Relaxed structures: In0.8125Ga0.1875As0.3125P0.6875/In0.8125Ga0.1875As0.5P0.5 on InP(001)

Each layer is strained to the substrate's lattice, and an alloy is one quasirandom cell.

A superlattice of the two layers (As21Ga8In40P27), relaxed in r2SCAN:
96
Lattice="8.3226 0 0 0 8.3226 0 0 0 35.2711" pbc="T T T"
In 4.152 4.166 0.723
In 0.031 8.293 0.743
Ga 4.119 8.317 0.673
In 0.004 4.192 0.783
P 2.213 0.002 2.095
As 6.105 8.322 2.12
P 2.109 4.157 2.214
P 6.208 4.158 2.204
In 2.183 2.048 3.637
In 2.163 6.274 3.612
In 6.134 2.101 3.689
In 6.161 6.218 3.669
As 0.012 2.065 5.076
As 0.017 6.257 5.079
P 4.14 2.076 5.29
As 4.141 6.243 5.314
In 8.319 0.002 6.636
Ga 4.155 0.052 6.623
Ga 4.107 4.106 6.598
In 0.051 4.159 6.615
P 2.187 0.008 7.966
P 6.128 0.009 7.966
P 2.202 4.15 8.003
As 6.124 4.152 8.001
In 2.152 6.258 9.446
In 6.178 2.018 9.51
In 2.144 2.062 9.46
In 6.17 6.304 9.496
P 0.016 2.079 10.846
P 0.016 6.24 10.844
P 4.141 1.972 11.036
P 4.141 6.349 11.036
In 0.058 0.004 12.304
In 0 4.152 12.321
Ga 4.102 0 12.378
In 4.159 4.16 12.375
As 6.169 0.01 13.729
P 2.159 0.01 13.764
P 2.07 4.147 13.802
P 6.252 4.145 13.801
In 2.079 6.241 15.23
In 2.123 2.079 15.28
In 6.206 2.1 15.306
In 6.249 6.216 15.253
P 4.158 2.062 16.803
As 0.009 2.156 16.832
As 0.007 6.162 16.822
As 4.159 6.257 16.781
Ga 8.298 4.163 18.25
In 4.159 0.026 18.336
In 4.191 4.131 18.264
In 0.006 8.317 18.305
P 6.356 4.165 19.63
As 1.979 4.174 19.684
P 2.061 8.303 19.793
P 6.266 8.314 19.769
In 2.035 2.065 21.222
In 6.301 2.119 21.152
In 6.312 6.198 21.185
In 2.016 6.248 21.295
As 4.19 2.076 22.673
As 4.206 6.259 22.725
As 8.304 2.166 22.811
P 8.279 6.156 22.81
In 4.19 4.144 24.229
Ga 8.294 4.205 24.181
In 8.262 8.285 24.236
In 4.249 0.033 24.296
As 1.967 4.183 25.598
As 6.357 4.085 25.699
As 2.063 8.306 25.733
P 6.29 0.095 25.829
In 1.988 2.13 27.195
Ga 6.34 2.079 27.154
In 6.28 6.253 27.193
In 2.034 6.194 27.25
As 4.275 2.093 28.507
P 4.175 6.237 28.603
P 8.203 2.178 28.652
P 8.294 6.145 28.739
Ga 8.23 4.148 30.045
In 8.293 0.019 30.059
In 4.235 4.186 30.064
In 4.177 8.304 30.065
As 1.975 4.151 31.414
P 2.067 -0.001 31.488
P 6.34 4.175 31.503
P 6.244 8.307 31.54
In 2.072 2.052 32.964
In 6.246 2.079 32.962
In 6.301 6.243 33.016
In 2.017 6.26 32.98
As 4.156 2.002 34.527
As -0.001 2.089 34.518
P 0.01 6.234 34.535
As 4.146 6.319 34.509
